Relaxed structures from a DFT study of CHC adsorbed on Ni/Si-terminated NiSi(111) precovered with 10.4 Si per nm²

They can include metastable forms and reference structures, such as a clean host or a free molecule. Learned potentials proposed many of the starting structures, and made any amorphous part.

A slab (C2HNi42Si60), relaxed in rev-vdW-DF2 with the first 51 atoms held:
105
Lattice="12.2077 0 0 -3.6401 9.4845 0 0 0 25" pbc="T T F"
Si 10.925 0.632 6
Si 5.643 3.794 6
Si 0.36 6.955 6
Ni 10.224 2.833 6.214
Ni 4.942 5.995 6.214
Ni -0.341 9.156 6.214
Si 5.426 0.475 6.349
Si 0.144 3.637 6.349
Si 7.069 6.798 6.349
Si 1.746 1.488 6.425
Si 8.671 4.65 6.425
Si 3.389 7.811 6.425
Ni 3.874 2.291 6.56
Ni -1.409 5.453 6.56
Ni 5.516 8.614 6.56
Si 8.455 1.331 6.774
Si 3.172 4.492 6.774
Si -2.11 7.654 6.774
Ni 6.365 2.25 7.511
Ni 1.083 5.412 7.511
Ni 8.008 8.573 7.511
Ni -0.119 1.743 7.78
Ni 6.806 4.905 7.78
Ni 1.523 8.066 7.78
Si 9.998 2.662 8.517
Si 4.716 5.824 8.517
Si -0.567 8.985 8.517
Ni 2.372 1.702 8.731
Ni 9.297 4.863 8.731
Ni 4.015 8.025 8.731
Si 6.102 0.357 8.942
Si 4.499 2.505 8.866
Si 0.82 3.518 8.942
Si -0.783 5.667 8.866
Si 7.745 6.68 8.942
Si 6.142 8.828 8.866
Ni 8.229 1.16 9.077
Ni 2.947 4.321 9.077
Ni -2.336 7.483 9.077
Si 0.603 0.2 9.291
Si 7.528 3.361 9.291
Si 2.246 6.522 9.291
Ni 10.721 1.119 10.028
Ni 5.438 4.28 10.028
Ni 0.156 7.441 10.028
Ni 4.236 0.612 10.296
Ni -1.046 3.773 10.296
Ni 5.879 6.934 10.296
Si 2.147 1.531 11.033
Si 9.072 4.692 11.033
Si 3.789 7.854 11.033
Ni 6.691 0.571 11.27
Ni 1.425 3.743 11.252
Ni 8.348 6.901 11.272
Si 8.84 1.327 11.363
Si 3.576 4.486 11.434
Si -1.71 7.668 11.384
Si 5.173 2.379 11.508
Si -0.096 5.552 11.459
Si 6.849 8.723 11.488
Ni 0.407 0.011 11.604
Ni 7.307 3.162 11.617
Ni 2.035 6.323 11.626
Si -0.308 2.234 11.736
Si 6.603 5.381 11.744
Si 1.326 8.541 11.79
Ni 9.741 3.099 12.532
Ni -0.771 9.428 12.528
Ni 4.407 6.275 12.626
Ni -1.989 5.776 12.744
Ni 3.302 2.577 12.839
Ni 4.949 8.929 12.782
Si 1.292 3.422 13.62
Si 6.578 0.166 13.654
Si 8.171 6.511 13.677
Ni 0.429 5.68 13.821
Si 1.174 0.613 13.867
Si 9.445 1.195 13.948
Ni -0.623 2.002 13.937
Ni 5.757 2.442 13.881
Ni 6.295 5.04 13.874
Ni 7.592 8.882 13.859
Si 7.886 3.44 13.996
Si 2.597 6.634 14.025
Si -1.125 7.498 13.995
Ni 0.991 8.29 14.021
Si 5.823 7.345 14.143
Si 4.199 4.223 14.185
Si -1.355 4.214 14.305
Si 3.862 0.991 14.442
Si -2.807 8.288 15.573
Si 6.513 1.423 15.79
Si 1.031 4.626 15.769
Si 11.01 0.637 15.91
Si 0.54 2.339 15.927
Si 2.19 8.663 15.9
Si 9.189 4.069 15.955
C 5.515 6.974 15.963
Si 8.255 6.237 16.068
Si 2.238 0.717 16.23
Si 3.661 6.846 16.247
Si 8.841 1.744 16.262
Si 3.296 4.533 16.459
C 6.515 6.496 16.76
H 6.308 6.204 17.8

A slab (C2HNi42Si60), relaxed in rev-vdW-DF2 with the first 51 atoms held:
105
Lattice="12.2077 0 0 -3.6401 9.4845 0 0 0 25" pbc="T T F"
Si 10.925 0.632 6
Si 5.643 3.794 6
Si 0.36 6.955 6
Ni 10.224 2.833 6.214
Ni 4.942 5.995 6.214
Ni -0.341 9.156 6.214
Si 5.426 0.475 6.349
Si 0.144 3.637 6.349
Si 7.069 6.798 6.349
Si 1.746 1.488 6.425
Si 8.671 4.65 6.425
Si 3.389 7.811 6.425
Ni 3.874 2.291 6.56
Ni -1.409 5.453 6.56
Ni 5.516 8.614 6.56
Si 8.455 1.331 6.774
Si 3.172 4.492 6.774
Si -2.11 7.654 6.774
Ni 6.365 2.25 7.511
Ni 1.083 5.412 7.511
Ni 8.008 8.573 7.511
Ni -0.119 1.743 7.78
Ni 6.806 4.905 7.78
Ni 1.523 8.066 7.78
Si 9.998 2.662 8.517
Si 4.716 5.824 8.517
Si -0.567 8.985 8.517
Ni 2.372 1.702 8.731
Ni 9.297 4.863 8.731
Ni 4.015 8.025 8.731
Si 6.102 0.357 8.942
Si 4.499 2.505 8.866
Si 0.82 3.518 8.942
Si -0.783 5.667 8.866
Si 7.745 6.68 8.942
Si 6.142 8.828 8.866
Ni 8.229 1.16 9.077
Ni 2.947 4.321 9.077
Ni -2.336 7.483 9.077
Si 0.603 0.2 9.291
Si 7.528 3.361 9.291
Si 2.246 6.522 9.291
Ni 10.721 1.119 10.028
Ni 5.438 4.28 10.028
Ni 0.156 7.441 10.028
Ni 4.236 0.612 10.296
Ni -1.046 3.773 10.296
Ni 5.879 6.934 10.296
Si 2.147 1.531 11.033
Si 9.072 4.692 11.033
Si 3.789 7.854 11.033
Ni 8.36 6.909 11.202
Ni 6.678 0.554 11.288
Ni 1.443 3.729 11.283
Si 8.826 1.343 11.35
Si 3.595 4.526 11.431
Si -0.088 5.541 11.435
Si -1.705 7.684 11.379
Si 5.185 2.395 11.484
Si 6.829 8.7 11.509
Ni 0.382 0.015 11.597
Ni 7.314 3.188 11.628
Ni 2.026 6.309 11.581
Si -0.312 2.238 11.764
Si 6.583 5.398 11.792
Si 1.297 8.535 11.852
Ni 9.751 3.12 12.522
Ni 4.481 6.328 12.601
Ni -0.796 9.448 12.57
Ni -1.973 5.754 12.684
Ni 4.943 8.931 12.803
Ni 3.323 2.65 12.864
Si 8.175 6.626 13.485
Si 6.576 0.266 13.68
Si 1.307 3.413 13.682
Ni 0.379 5.65 13.791
Si 1.043 0.435 13.882
Si 9.457 1.23 13.875
Ni 5.836 2.537 13.858
Si 2.516 6.608 13.867
Ni 7.44 8.886 13.933
Ni -0.601 2.02 13.982
Si -1.156 7.435 13.979
Si 7.992 3.452 14.098
Si 4.336 4.351 14.053
Ni 6.435 5.216 14.057
Ni 0.999 8.295 14.168
Si 4.057 1.106 14.294
Si -1.398 4.226 14.3
Si 5.54 7.409 14.45
Si 9.09 7.884 15.425
C 3.601 0.115 15.838
Si 1.04 4.684 15.813
Si 3.297 5.468 15.841
Si 10.848 0.694 15.943
Si 6.428 1.649 15.912
Si 7.711 5.864 15.894
Si 0.55 2.324 15.956
Si 2.669 8.726 15.955
Si 8.771 1.919 16.103
Si 9.369 4.177 16.165
Si 1.774 0.285 16.254
C 0.824 8.608 16.316
Si 4.524 7.37 16.661
H 0.421 7.83 16.983
